Relaxed surfaces of AlAsSi2 (I-42d)

Miller indices refer to the conventional cell with roughly a = 5.6 Å, c = 11.1 Å. A slab's termination, or an adsorbate's site, needn't be the most stable one. Unless it was free, the lattice is the bulk crystal's, which may come from another functional.

A (001) slab (12 Al, 12 As and 24 Si atoms), relaxed in r2SCAN with the first 16 atoms held:
48
Lattice="7.9826 0 0 0 7.9826 0 0 0 29.2908" pbc="T T F"
Si 4.015 2.019 12.549
Si 7.959 1.972 12.549
Si 0.024 6.011 12.549
Si 3.968 5.963 12.549
As 0 0 13.947
Al 3.991 0 13.947
Al 0 3.991 13.947
As 3.991 3.991 13.947
Si 1.972 0.024 15.344
Si 2.019 3.968 15.344
Si 5.963 4.015 15.344
Si 6.011 7.959 15.344
As 1.996 1.996 16.741
Al 5.987 1.996 16.741
Al 1.996 5.987 16.741
As 5.987 5.987 16.741
Si 3.266 1.962 6.976
Si 7.259 5.954 6.978
Si 1.082 1.909 7.666
Si 5.075 5.901 7.666
As 4.015 0.034 8.338
Al 3.973 3.859 8.337
As 0.023 4.024 8.339
Al 7.962 7.851 8.341
Si 6.028 3.906 9.739
Si 2.039 7.897 9.738
Si 5.97 0.08 9.759
Si 1.981 4.072 9.756
Al 1.995 1.983 11.099
Al 5.989 5.974 11.1
As 5.987 1.992 11.208
As 1.996 5.983 11.208
Si 3.973 1.965 18.056
Si 4.01 6.018 18.057
Si 0.017 2.019 18.222
Si 7.966 5.964 18.222
As 3.992 0 19.394
Al 3.992 3.991 19.401
Al 0.001 0 19.662
As 0 3.991 19.701
Si 5.854 0.123 20.955
Si 5.882 3.84 20.988
Si 2.102 4.143 20.988
Si 2.129 7.861 20.955
Al 3.027 2.032 21.773
Al 4.957 5.952 21.773
As 5.447 1.969 22.422
As 2.537 6.014 22.421

A (100) slab (8 Al, 8 As and 16 Si atoms), relaxed in r2SCAN:
32
Lattice="5.6446 0 0 0 11.1788 0 0 0 25.2765" pbc="T T F"
Si 2.863 1.307 7.794
Si 1.385 10.64 7.862
As 0.517 5.186 8.25
As 2.538 8.577 8.384
Al 4.876 0.145 8.612
Al 2.357 3.527 8.583
Si 4.478 4.263 9.663
Si 1.389 6.909 9.725
Si 1.475 1.065 9.796
Si 3.994 9.555 9.978
As 5.597 2.638 11.073
Al 2.942 5.593 11.102
Al 5.619 8.219 11.257
As 2.737 10.962 11.427
Si 1.523 4.021 12.425
Si 4.241 1.266 12.546
Si 4.226 6.855 12.73
Si 1.3 9.61 12.852
As 0.086 5.373 13.849
Al 2.848 2.629 14.019
Al 5.525 0.003 14.174
As 2.87 8.227 14.204
Si 4.473 3.966 15.299
Si 1.348 6.654 15.48
Si 1.433 1.32 15.552
Si 3.988 9.852 15.614
Al 3.591 5.734 16.664
Al 0.465 9.116 16.693
As 0.284 2.988 16.892
As 2.305 10.776 17.026
Si 1.438 5.051 17.414
Si 5.604 6.896 17.483

A (001) slab (12 Al, 12 As and 24 Si atoms), relaxed in r2SCAN with the first 20 atoms held:
48
Lattice="5.6446 0 0 0 11.2892 0 0 0 30.6882" pbc="T T F"
Si 1.377 1.411 12.549
Si 4.267 4.233 12.549
Si 1.377 7.056 12.549
Si 4.267 9.878 12.549
As 0 0 13.947
Al 2.822 2.822 13.947
As 0 5.645 13.947
Al 2.822 8.467 13.947
Si 4.233 1.377 15.344
Si 1.411 4.267 15.344
Si 4.233 7.022 15.344
Si 1.411 9.912 15.344
As 2.822 0 16.741
Al 0 2.822 16.741
As 2.822 5.645 16.741
Al 0 8.467 16.741
Si 1.445 1.411 18.139
Si 4.2 4.233 18.139
Si 1.445 7.056 18.139
Si 4.2 9.878 18.139
Si 2.137 1.036 7.148
Si 3.625 10.708 7.78
As 2.627 8.521 8.14
Al 0.191 0.195 8.42
As 3.051 2.996 8.435
Al 4.859 5.007 8.805
Si 4.058 7.218 9.582
Si 1.369 4.144 9.734
Si 1.426 9.823 9.747
Si 4.247 1.467 9.832
Al 2.781 5.679 11.101
As 5.616 8.411 11.101
As 0.025 2.821 11.239
Al 2.805 11.275 11.152
As 2.831 8.453 19.425
As 2.795 2.783 19.547
Al 0.034 5.677 19.598
Al 0.024 11.285 19.597
Si 1.55 9.783 20.916
Si 4.396 1.656 21.009
Si 1.456 4.248 20.992
Si 4.298 7.329 20.986
Al 3.525 10.862 21.908
Al 3.581 5 22.067
As 1.084 7.833 22.217
As 5.411 3.258 22.446
Si 4.658 8.852 22.834
Si 3.172 7.128 23.261

A (116) slab (14 Al, 14 As and 28 Si atoms), relaxed in r2SCAN with the first 24 atoms held:
56
Lattice="7.9826 0 0 0 13.2143 0 0 0 24.4816" pbc="T T F"
Al 0 4.728 10.337
As 3.991 4.728 10.337
Al 1.996 11.336 10.337
As 5.987 11.336 10.337
Si 1.972 0.542 10.748
Si 0.024 7.149 10.748
Si 6.011 0.499 10.769
Si 3.968 7.106 10.769
As 0 1.112 12.025
Al 3.991 1.112 12.025
As 1.996 7.719 12.025
Al 5.987 7.719 12.025
Si 4.015 3.533 12.437
Si 5.963 10.14 12.437
Si 7.959 3.49 12.457
Si 2.019 10.097 12.457
Al 1.996 4.102 13.713
As 5.987 4.102 13.713
Al 0 10.709 13.713
As 3.991 10.709 13.713
Si 1.972 6.523 14.125
Si 6.011 6.48 14.145
Si 0.024 13.13 14.125
Si 3.968 13.087 14.145
As 5.384 5.41 6.928
As 4.594 12.017 6.928
Si 0.074 1.407 6.974
Si 1.922 8.014 6.974
Al 2.9 5.825 7.475
Al 7.078 12.432 7.475
Si 4.198 0.813 8.016
Si 5.781 7.42 8.016
As 1.961 1.603 8.571
Al 6.264 1.919 8.629
As 0.035 8.21 8.571
Al 3.715 8.527 8.629
Si 2.036 4.048 9.009
Si 5.939 4.366 9.01
Si 7.943 10.655 9.009
Si 4.04 10.973 9.01
As 1.973 0.412 15.415
Al 5.939 0.612 15.393
As 0.022 7.02 15.415
Al 4.039 7.219 15.393
Si 2.024 2.777 15.81
Si 7.955 9.384 15.81
Si 5.774 3.017 15.891
Si 4.205 9.624 15.891
Al 7.972 3.731 16.699
Al 2.006 10.338 16.699
Si 2.93 5.584 16.79
Si 7.048 12.191 16.79
As 3.825 3.424 17.257
As 6.154 10.031 17.257
Si 0.74 5.888 17.466
Si 1.256 12.495 17.466

A (112) slab (8 Al, 8 As and 16 Si atoms), relaxed in r2SCAN with the first 16 atoms held:
32
Lattice="6.8682 0 0 0 7.9826 0 0 0 24.4959" pbc="T T F"
Si 1.106 2.019 10.208
Si 4.512 4.015 10.247
Si 1.078 5.963 10.247
Si 4.54 7.959 10.208
Al 2.229 0 11.04
Al 5.663 1.996 11.04
As 2.229 3.991 11.04
As 5.663 5.987 11.04
Si 2.193 0.024 13.495
Si 5.627 1.972 13.495
Si 2.22 3.968 13.456
Si 5.655 6.011 13.456
As 6.778 0 14.288
As 3.344 1.996 14.288
Al 6.778 3.991 14.288
Al 3.344 5.987 14.288
Si 0.133 0.233 6.689
Si 3.567 1.762 6.689
Si 0.309 4.097 7.634
Si 3.743 5.881 7.634
Al 4.766 3.689 7.736
Al 1.332 6.289 7.736
As 1.407 2.006 7.835
As 4.841 7.972 7.835
Si 3.411 2.123 16.733
Si 6.845 7.855 16.733
Si 6.618 4.158 16.77
Si 3.184 5.82 16.77
Al 0.984 2.104 17.046
Al 4.418 7.874 17.046
As 4.426 4.015 17.77
As 0.992 5.963 17.77
